Relaxed structures: I4/mmm NbPd3(001) on C2/m Gd3BiO3(100)

3 cells of NbPd3(001) on 1 of Gd3BiO3(100), with [100] along [010]; the film is strained by +1.0% and +0.9% in the plane and −0.8% along its normal. The learned potential PET-MAD placed the film on the substrate, for up to three pairs of terminations. DFT then relaxed up to 6 Å on each side of the interface, with the rest of the substrate held and the rest of the film rigid, and the same atoms of each slab alone.

The interface (8 Bi, 24 Gd, 9 Nb, 24 O and 27 Pd atoms), relaxed in r2SCAN+rVV10:
92
Lattice="3.9347 0 0 0 11.7942 0 0 0 48" pbc="T T F"
O 3.933 2.961 7.411
Bi 1.965 8.061 7.626
Gd 3.932 5.14 8.035
Gd 3.93 10.626 8.091
Gd 1.966 2.316 8.218
O 1.965 11.754 8.367
O 1.966 4.477 8.739
O 3.933 5.829 10.136
O 3.934 10.346 10.292
Gd 3.931 7.993 10.444
Gd 1.964 11.494 10.779
Bi 0 2.198 10.905
Gd 1.966 5.072 10.926
O 1.966 7.558 11.509
O 1.967 11.376 12.976
Bi 0 4.946 13.634
Gd 1.967 2.103 13.651
Gd 1.967 7.511 13.742
Gd 0 10.92 14.017
O 0 8.603 14.106
O 0 1.306 14.44
O 1.967 2.689 15.845
O 1.967 7.186 16.18
Gd 1.967 4.869 16.269
Gd 0 8.278 16.543
Gd 0 1.891 16.634
Bi 1.967 10.843 16.651
O 0 4.413 17.309
O 0 8.219 18.769
Bi 1.967 1.788 19.427
Gd 0 10.74 19.444
Gd 0 4.353 19.535
Gd 1.967 7.762 19.81
O 1.967 5.445 19.899
O 1.967 9.942 20.233
O 0 11.325 21.638
O 0 4.028 21.973
Gd 0 1.711 22.062
Gd 1.967 5.12 22.336
Bi 0 7.685 22.444
Gd 1.967 10.528 22.427
O 1.967 1.255 23.103
O 1.969 4.901 24.566
Gd 1.97 7.667 25.241
Bi 0.002 10.394 25.27
Gd 1.969 1.125 25.365
Gd 0.002 4.564 25.58
O 0.002 2.287 25.821
O 0.003 6.725 25.975
O 1.971 8.186 27.389
O 1.969 0.888 27.615
Gd 1.972 10.384 28.142
Gd 0.002 1.907 28.166
Gd 0.004 7.381 28.153
Bi 1.972 4.661 28.535
O 0.005 9.506 28.906
Pd 1.977 2.943 30.68
Pd 1.976 7.173 30.829
Nb 0.008 5.22 30.903
Nb 0.008 9.27 30.888
Pd 1.976 11.136 30.996
Nb 0.01 1.137 31.189
Pd 0.009 3.265 32.834
Pd 1.976 5.18 32.797
Pd 0.009 7.16 32.82
Pd 1.976 9.11 32.89
Pd 1.977 1.296 32.973
Pd 0.009 11.071 32.999
Pd 0.009 5.2 34.837
Pd 0.009 1.289 34.9
Nb 1.977 3.265 34.9
Nb 1.976 7.143 34.859
Pd 0.009 9.073 34.881
Nb 1.977 11.055 34.941
Pd 1.976 1.254 36.84
Pd 0.01 3.219 36.84
Pd 1.976 5.185 36.84
Pd 0.01 7.151 36.84
Pd 1.976 9.116 36.84
Pd 0.01 11.082 36.84
Pd 1.973 3.221 38.831
Pd 1.973 7.152 38.831
Pd 1.973 11.084 38.831
Nb 0.011 1.258 38.856
Nb 0.011 5.189 38.856
Nb 0.011 9.121 38.856
Pd 1.977 1.256 40.679
Pd 0.009 3.221 40.678
Pd 1.977 5.187 40.679
Pd 0.009 7.153 40.678
Pd 1.977 9.118 40.679
Pd 0.009 11.084 40.678

The slab of C2/m Gd3BiO3(100) alone (8 Bi, 24 Gd and 24 O atoms), relaxed in r2SCAN+rVV10:
56
Lattice="3.9347 0 0 0 11.7942 0 0 0 34.56" pbc="T T F"
O 3.933 2.961 6.652
Bi 1.965 8.061 6.867
Gd 3.932 5.14 7.276
Gd 3.93 10.626 7.332
Gd 1.966 2.316 7.459
O 1.965 11.754 7.608
O 1.966 4.477 7.98
O 3.933 5.829 9.377
O 3.934 10.346 9.533
Gd 3.931 7.993 9.685
Gd 1.964 11.494 10.02
Bi 0 2.198 10.146
Gd 1.966 5.072 10.167
O 1.966 7.558 10.75
O 1.967 11.376 12.217
Gd 1.967 2.103 12.892
Bi 0 4.946 12.876
Gd 1.967 7.511 12.983
O 0 8.603 13.347
Gd 0 10.92 13.258
O 0 1.306 13.681
O 1.967 2.689 15.086
O 1.967 7.186 15.421
Gd 1.967 4.869 15.51
Gd 0 8.278 15.784
Gd 0 1.891 15.875
Bi 1.967 10.843 15.892
O 0 4.413 16.55
O 0 8.219 18.01
Bi 1.967 1.788 18.669
Gd 0 10.74 18.685
Gd 0 4.353 18.776
O 1.967 5.445 19.14
Gd 1.967 7.762 19.051
O 1.967 9.942 19.474
O 0 11.325 20.879
O 0 4.028 21.214
Gd 0 1.711 21.303
Gd 1.967 5.12 21.577
Bi 0 7.685 21.685
Gd 1.967 10.528 21.668
O 1.967 1.255 22.344
O 1.968 5.073 23.802
Gd 1.968 7.599 24.426
Bi 0.001 10.405 24.473
Gd 1.968 1.108 24.599
Gd 0.001 4.622 24.868
O 0.001 2.271 25.06
O 0.001 6.801 25.221
O 1.968 8.132 26.634
O 1.968 0.884 27.028
Gd 1.968 10.297 27.217
Gd 0.001 2.083 27.286
Gd 0.001 7.389 27.362
Bi 1.968 4.581 27.613
O 0.001 9.606 28.038

The strained slab of I4/mmm NbPd3(001) alone (9 Nb and 27 Pd atoms), relaxed in r2SCAN+rVV10:
36
Lattice="3.9347 0 0 0 11.7942 0 0 0 23.04" pbc="T T F"
Pd 1.98 3.12 6.645
Pd 1.98 7.052 6.645
Pd 1.98 10.983 6.645
Nb 0.014 1.154 6.7
Nb 0.014 5.085 6.7
Nb 0.014 9.017 6.7
Pd 1.981 1.154 8.608
Pd 0.013 3.12 8.613
Pd 1.981 5.086 8.608
Pd 0.013 7.051 8.613
Pd 1.981 9.017 8.608
Pd 0.013 10.983 8.613
Pd 0.013 1.154 10.604
Nb 1.981 3.12 10.627
Pd 0.013 5.085 10.604
Nb 1.981 7.051 10.627
Pd 0.013 9.017 10.604
Nb 1.981 10.982 10.627
Pd 1.981 1.153 12.563
Pd 0.014 3.119 12.563
Pd 1.981 5.085 12.563
Pd 0.014 7.05 12.563
Pd 1.981 9.016 12.563
Pd 0.014 10.982 12.563
Nb 0.016 1.158 14.578
Pd 1.978 3.12 14.554
Nb 0.016 5.089 14.578
Pd 1.978 7.052 14.554
Nb 0.016 9.021 14.578
Pd 1.978 10.983 14.554
Pd 1.981 1.155 16.401
Pd 0.013 3.121 16.401
Pd 1.981 5.087 16.401
Pd 0.013 7.053 16.401
Pd 1.981 9.018 16.401
Pd 0.013 10.984 16.401

The interface (8 Bi, 24 Gd, 9 Nb, 24 O and 27 Pd atoms), relaxed in r2SCAN+rVV10:
92
Lattice="3.9347 0 0 0 11.7942 0 0 0 48" pbc="T T F"
O 3.933 2.961 7.433
Bi 1.965 8.061 7.649
Gd 3.932 5.14 8.058
Gd 3.93 10.626 8.113
Gd 1.966 2.316 8.24
O 1.965 11.754 8.39
O 1.966 4.477 8.762
O 3.933 5.829 10.159
O 3.934 10.346 10.315
Gd 3.931 7.993 10.467
Gd 1.964 11.494 10.802
Bi 0 2.198 10.928
Gd 1.966 5.072 10.948
O 1.966 7.558 11.532
O 1.967 11.376 12.999
Gd 1.967 2.103 13.674
Bi 0 4.946 13.657
Gd 1.967 7.511 13.765
Gd 0 10.92 14.04
O 0 8.603 14.128
O 0 1.306 14.463
O 1.967 2.689 15.868
O 1.967 7.186 16.203
Gd 1.967 4.869 16.291
Gd 0 8.278 16.566
Gd 0 1.891 16.657
Bi 1.967 10.843 16.674
O 0 4.413 17.332
O 0 8.219 18.792
Bi 1.967 1.788 19.45
Gd 0 10.74 19.467
Gd 0 4.353 19.558
Gd 1.967 7.762 19.833
O 1.967 5.445 19.921
O 1.967 9.942 20.256
O 0 11.325 21.661
O 0 4.028 21.996
Gd 0 1.711 22.084
Gd 1.967 5.12 22.359
Gd 1.967 10.528 22.45
Bi 0 7.685 22.467
O 1.967 1.255 23.125
O 1.97 4.953 24.592
Gd 1.971 7.618 25.246
Bi 0.003 10.404 25.241
Gd 1.971 1.155 25.404
Gd 0.003 4.577 25.609
O 0.004 2.297 25.853
O 0.004 6.74 25.985
O 1.972 8.134 27.392
O 1.972 0.875 27.681
Gd 1.971 10.328 28.037
Gd 0.005 7.388 28.185
Gd 0.005 1.904 28.261
Bi 1.976 4.617 28.462
O 0.004 9.568 28.704
Pd 1.983 2.848 30.724
Pd 0.015 4.881 30.699
Pd 1.982 6.864 30.716
Pd 0.016 8.89 30.802
Pd 0.017 0.911 30.873
Pd 1.985 10.839 30.936
Pd 0.016 2.963 32.65
Nb 1.983 4.883 32.595
Pd 0.015 6.848 32.614
Nb 1.984 1.001 32.718
Nb 1.984 8.774 32.663
Pd 0.017 10.766 32.75
Pd 1.984 6.837 34.646
Pd 0.017 0.977 34.677
Pd 1.984 2.949 34.666
Pd 0.017 4.9 34.661
Pd 0.017 8.788 34.687
Pd 1.984 10.774 34.702
Pd 1.987 0.955 36.641
Nb 0.014 2.922 36.609
Pd 1.987 4.886 36.641
Nb 0.014 6.853 36.609
Pd 1.987 8.818 36.641
Nb 0.014 10.785 36.609
Pd 0.021 0.955 38.623
Pd 1.988 2.92 38.624
Pd 0.021 4.886 38.623
Pd 1.988 6.851 38.624
Pd 0.021 8.818 38.623
Pd 1.988 10.783 38.624
Nb 1.987 0.958 40.507
Nb 1.987 4.889 40.507
Nb 1.987 8.821 40.507
Pd 0.017 2.923 40.586
Pd 0.017 6.854 40.586
Pd 0.017 10.786 40.586

The strained slab of I4/mmm NbPd3(001) alone (9 Nb and 27 Pd atoms), relaxed in r2SCAN+rVV10:
36
Lattice="3.9347 0 0 0 11.7942 0 0 0 23.04" pbc="T T F"
Pd 0.018 0.935 6.645
Pd 1.986 2.901 6.645
Pd 0.018 4.867 6.645
Pd 1.986 6.832 6.645
Pd 0.018 8.798 6.645
Pd 1.986 10.764 6.645
Nb 1.986 0.935 8.48
Pd 0.018 2.901 8.476
Nb 1.986 4.867 8.48
Pd 0.018 6.832 8.476
Nb 1.986 8.798 8.48
Pd 0.018 10.764 8.476
Pd 0.018 0.935 10.494
Pd 1.985 2.901 10.487
Pd 0.018 4.867 10.494
Pd 1.985 6.832 10.487
Pd 0.018 8.798 10.494
Pd 1.985 10.763 10.487
Nb 0.015 2.901 12.422
Nb 0.015 6.832 12.422
Nb 0.015 10.764 12.422
Pd 1.988 0.934 12.454
Pd 1.988 4.865 12.454
Pd 1.988 8.797 12.454
Pd 0.022 0.934 14.436
Pd 1.989 2.899 14.438
Pd 0.022 4.865 14.436
Pd 1.989 6.83 14.438
Pd 0.022 8.797 14.436
Pd 1.989 10.762 14.438
Nb 1.988 0.937 16.32
Nb 1.988 4.868 16.32
Nb 1.988 8.8 16.32
Pd 0.019 2.902 16.399
Pd 0.019 6.833 16.399
Pd 0.019 10.765 16.399
